Relaxed structures from a DFT study of interstitial Cl in amorphous Ga2O3

They can include metastable forms and reference structures, such as a clean host or a free molecule. Learned potentials proposed many of the starting structures, and made any amorphous part.

A periodic cell (ClGa72O108, charge -1), relaxed in r2SCAN:
181
Lattice="12.8193 0 0 0 12.8193 0 0 0 12.8193" pbc="T T T"
O 3.815 7.926 0.139
Ga 8.331 9.368 0.1
O 12.072 9.683 0.104
O 10.605 2.284 0.276
Ga 11.482 3.891 0.342
O 2.773 12.634 0.293
O 8.068 3.795 0.544
Ga 6.521 1.732 0.635
O 1.755 9.836 0.614
O 5.771 0.047 0.662
Ga 1.631 1.189 0.732
O 8.177 11.13 0.707
Ga 1.805 4.668 0.892
O 10.514 12.225 0.875
Ga 4.792 6.474 0.967
O 0.495 7.325 1.011
Ga 3.169 10.998 1.082
O 8.708 8.132 1.321
O 0.106 0.353 1.434
O 6.577 5.581 1.399
Ga 11.477 6.834 1.359
O 2.02 2.855 1.479
Ga 11.181 1.101 1.582
O 10.973 5.101 1.697
Ga 0.224 9.152 1.785
O 3.54 5.541 1.918
O 5.767 7.954 1.865
Ga 7.44 7.103 2.005
O 4.821 10.74 2.05
Ga 9.104 11.97 2.17
Ga 7.291 3.963 2.291
O 6.643 2.202 2.378
O 12.023 2.803 2.439
O 0.947 5.017 2.564
O 11.498 8.193 2.566
Ga 5.589 12.398 2.557
O 4.317 1.003 2.823
O 12.415 10.571 2.847
O 9.85 0.772 2.949
O 2.355 11.393 2.898
Ga 0.51 12.186 3.021
Ga 1.025 3.016 3.062
O 1.555 8.436 3.052
Ga 5.393 9.311 3.075
O 7.355 12.167 3.076
O 8.851 3.917 3.317
Ga 10.78 3.932 3.334
O 1.606 1.039 3.46
O 5.791 4.268 3.539
Ga 1.285 6.627 3.479
O 9.492 10.72 3.511
Ga 5.102 2.518 3.57
Ga 4.069 5.184 3.668
O 8.057 6.646 3.691
Ga 10.945 9.539 3.759
Ga 3.175 0.046 4.034
O 7.004 9.398 4.057
Ga 2.306 9.759 4.067
O 3.466 3.475 4.183
O 4.057 9.241 4.319
Ga 7.877 11.006 4.492
O 4.859 12.089 4.523
O 12.409 0.052 4.554
Ga 8.655 5.174 4.646
O 2.686 6.136 4.577
O 10.523 5.342 4.69
Cl 5.409 6.814 4.727
Ga 9.71 1.23 4.759
Ga 8.128 8.091 4.848
O 10.924 2.673 4.864
O 0.931 3.116 4.934
O 9.953 8.253 4.896
O 0.307 6.918 5.121
O 1.538 10.831 5.248
Ga 0.824 1.227 5.314
O 5.692 2.042 5.302
O 11.612 10.023 5.485
Ga 5.847 0.263 5.711
O 2.505 0.553 5.8
O 8.4 2.075 5.764
Ga 2.538 3.62 5.771
Ga 11.565 6.323 5.845
Ga 11.753 11.802 5.895
O 7.426 12.191 5.859
O 10.076 12.6 5.948
O 7.57 4.888 6.056
Ga 4.324 8.562 6.084
Ga 6.522 3.345 6.307
Ga 1.837 6.788 6.3
O 8.595 9.994 6.293
O 2.506 8.518 6.4
Ga 11.598 3.181 6.482
O 7.498 7.598 6.542
Ga 10.364 9.179 6.592
O 5.526 9.828 6.743
O 12.318 4.829 6.773
O 12.809 1.832 6.948
O 2.323 5.051 6.956
Ga 6.333 6.109 7.041
Ga 1.538 10.528 7.004
O 5.205 4.529 7.06
O 3.199 2.663 7.247
O 10.823 7.403 7.203
Ga 8.793 11.751 7.241
O 0.141 11.898 7.297
O 4.976 0.204 7.398
O 4.894 7.338 7.441
Ga 7.216 9.246 7.418
Ga 3.174 0.804 7.512
Ga 8.822 2.088 7.542
O 10.344 3.09 7.884
O 3.102 11.184 7.866
Ga 5.201 11.258 7.88
O 7.214 2.846 7.993
O 10.427 10.544 7.976
O 0.888 6.859 8.089
Ga 3.637 4.201 8.296
Ga 0.58 5.043 8.336
O 7.187 11.075 8.307
O 8.916 0.433 8.355
O 0.63 9.794 8.492
Ga 0.188 1.205 8.664
O 6.762 5.795 8.884
Ga 12.024 11.047 8.851
O 1.992 0.78 9.024
Ga 10.864 6.815 8.956
Ga 4.264 7.399 9.139
O 11.691 0.076 9.247
O 7.517 8.754 9.203
O 1.718 4.04 9.349
Ga 6.645 3.972 9.318
O 11.72 5.207 9.331
Ga 0.906 8.187 9.364
O 2.862 8.55 9.37
O 3.647 5.724 9.486
Ga 3.115 10.338 9.527
O 4.89 3.358 9.596
O 4.966 10.573 9.616
Ga 10.899 3.559 9.721
Ga 10.037 0.539 9.815
O 12.472 2.58 9.853
O 9.301 6.675 9.865
O 11.812 8.088 9.881
Ga 7.298 7.125 10.096
Ga 6.853 10.313 10.066
O 9.692 2.245 10.327
O 5.407 7.776 10.5
O 2.036 11.231 10.72
O 12.131 10.85 10.795
Ga 2.351 0.22 10.873
O 4.191 0.626 10.892
Ga 1.107 3.187 10.944
O 7.583 3.846 10.86
O 6.74 11.959 10.998
Ga 4.471 2.453 11.149
O 9.616 12.152 11.088
Ga 3.538 5.175 11.22
O 1.123 8.456 11.243
O 2.963 3.439 11.58
O 10.314 4.354 11.614
Ga 9.486 6.001 11.575
Ga 11.283 8.548 11.578
O 1.25 1.415 11.704
O 7.701 6.417 11.826
O 6.848 9.378 11.819
O 9.753 9.601 11.751
Ga 0.813 10.231 11.793
Ga 5.118 12.144 11.909
Ga 9.011 2.812 12.013
Ga 5.048 8.893 11.964
O 5.073 5.555 12.147
Ga 8.12 12.339 12.134
O 4.253 10.558 12.245
Ga 10.825 11.159 12.187
Ga 6.759 4.725 12.326
O 2.234 5.871 12.327
O 10.809 6.985 12.448
O 5.573 2.929 12.497
O 0.347 4.051 12.48
O 8.061 1.265 12.57
Ga 1.957 7.678 12.708

A periodic cell (ClGa72O108, charge -1), relaxed in HSE06:
181
Lattice="12.8193 0 0 0 12.8193 0 0 0 12.8193" pbc="T T T"
O 3.816 7.918 0.127
Ga 8.322 9.386 0.095
O 12.077 9.682 0.092
O 10.599 2.3 0.286
Ga 11.474 3.903 0.332
O 2.767 12.634 0.309
O 8.058 3.798 0.534
Ga 6.522 1.738 0.631
O 1.753 9.841 0.617
O 5.767 0.056 0.662
Ga 1.625 1.187 0.727
O 8.186 11.147 0.694
Ga 1.795 4.665 0.899
O 10.518 12.232 0.866
Ga 4.79 6.471 0.97
O 0.491 7.335 1
Ga 3.164 11 1.085
O 8.672 8.149 1.316
O 0.102 0.369 1.448
O 6.583 5.595 1.393
Ga 11.481 6.84 1.353
O 2.002 2.853 1.479
Ga 11.176 1.109 1.579
O 10.992 5.107 1.694
Ga 0.223 9.152 1.783
O 3.545 5.542 1.924
O 5.745 7.951 1.888
Ga 7.422 7.117 2.016
O 4.81 10.747 2.062
Ga 9.109 11.973 2.162
Ga 7.29 3.974 2.281
O 6.643 2.217 2.367
O 12.012 2.809 2.453
O 0.953 5.021 2.567
O 11.49 8.201 2.554
Ga 5.589 12.403 2.553
O 4.331 1.013 2.835
O 12.416 10.571 2.841
O 9.859 0.766 2.95
O 2.35 11.392 2.913
Ga 0.51 12.185 3.022
Ga 1.008 3.009 3.059
O 1.543 8.427 3.06
Ga 5.38 9.316 3.086
O 7.355 12.169 3.063
O 8.851 3.946 3.306
Ga 10.773 3.941 3.337
O 1.609 1.037 3.461
O 5.795 4.276 3.525
Ga 1.295 6.62 3.494
O 9.485 10.722 3.499
Ga 5.12 2.525 3.578
Ga 4.075 5.182 3.666
O 8.044 6.661 3.697
Ga 10.936 9.54 3.75
Ga 3.18 0.053 4.026
O 6.994 9.409 4.062
Ga 2.3 9.754 4.068
O 3.494 3.48 4.205
O 4.047 9.236 4.328
Ga 7.873 11.014 4.476
O 4.863 12.102 4.518
O 12.425 0.045 4.561
Ga 8.651 5.189 4.641
O 2.693 6.125 4.582
O 10.518 5.345 4.698
Cl 5.403 6.814 4.742
Ga 9.726 1.225 4.759
O 10.924 2.679 4.867
O 0.95 3.106 4.928
Ga 8.114 8.104 4.854
O 9.934 8.269 4.891
O 0.313 6.892 5.131
Ga 0.836 1.222 5.311
O 5.718 2.044 5.305
O 1.522 10.796 5.26
O 11.597 10.023 5.472
Ga 5.851 0.262 5.71
O 2.509 0.543 5.797
O 8.418 2.063 5.761
Ga 2.544 3.628 5.771
Ga 11.575 6.302 5.858
Ga 11.758 11.792 5.891
O 7.427 12.184 5.851
O 10.083 12.591 5.94
O 7.565 4.891 6.046
Ga 4.323 8.553 6.092
Ga 6.522 3.352 6.315
Ga 1.839 6.778 6.308
O 8.591 9.993 6.305
O 2.515 8.492 6.414
Ga 11.602 3.166 6.486
O 7.49 7.605 6.542
Ga 10.36 9.177 6.581
O 12.323 4.81 6.781
O 5.518 9.822 6.754
O 12.817 1.822 6.943
O 2.33 5.049 6.961
Ga 6.338 6.111 7.046
Ga 1.535 10.53 7.015
O 5.214 4.527 7.074
O 3.196 2.668 7.247
O 10.829 7.4 7.197
Ga 8.793 11.746 7.231
O 0.133 11.883 7.299
O 4.966 0.192 7.387
Ga 7.209 9.251 7.421
Ga 3.177 0.815 7.503
Ga 8.826 2.08 7.533
O 4.903 7.335 7.452
O 10.351 3.07 7.883
O 3.1 11.166 7.871
Ga 5.191 11.252 7.883
O 7.227 2.851 7.988
O 10.435 10.535 7.968
O 0.885 6.852 8.099
O 8.928 0.427 8.346
Ga 3.641 4.202 8.299
Ga 0.574 5.043 8.348
O 7.176 11.077 8.306
O 0.634 9.794 8.503
Ga 0.191 1.2 8.66
O 6.777 5.791 8.882
Ga 12.021 11.043 8.851
O 1.995 0.77 9.012
Ga 10.867 6.823 8.954
Ga 4.263 7.391 9.143
O 11.696 0.075 9.243
O 7.505 8.759 9.204
Ga 6.647 3.97 9.313
O 11.704 5.203 9.319
O 1.713 4.05 9.359
Ga 0.91 8.186 9.366
O 2.865 8.543 9.373
O 3.658 5.715 9.498
Ga 3.109 10.329 9.528
O 4.896 3.349 9.589
O 4.958 10.576 9.619
Ga 10.905 3.55 9.713
Ga 10.043 0.539 9.807
O 12.483 2.58 9.842
O 9.308 6.695 9.865
O 11.82 8.077 9.897
Ga 7.297 7.128 10.088
Ga 6.839 10.315 10.062
O 9.709 2.241 10.332
O 5.407 7.777 10.498
O 2.045 11.229 10.728
O 12.135 10.858 10.797
Ga 2.353 0.218 10.862
O 4.186 0.625 10.905
Ga 1.11 3.186 10.946
O 7.58 3.841 10.854
O 6.736 11.955 11.004
Ga 4.474 2.45 11.142
O 9.621 12.162 11.085
Ga 3.536 5.169 11.23
O 1.141 8.458 11.241
O 2.967 3.433 11.569
O 10.31 4.36 11.61
Ga 9.484 6.005 11.564
Ga 11.273 8.551 11.583
O 1.26 1.412 11.699
O 7.701 6.407 11.805
O 6.841 9.382 11.815
O 9.755 9.612 11.76
Ga 0.815 10.223 11.791
Ga 5.119 12.145 11.915
Ga 9.006 2.816 12.008
Ga 5.044 8.894 11.958
Ga 8.124 12.351 12.121
O 5.071 5.547 12.155
Ga 10.826 11.164 12.182
Ga 6.759 4.728 12.316
O 2.237 5.862 12.34
O 4.262 10.559 12.257
O 5.577 2.924 12.483
O 0.343 4.045 12.479
O 10.79 6.994 12.453
O 8.056 1.272 12.56
Ga 1.958 7.672 12.706
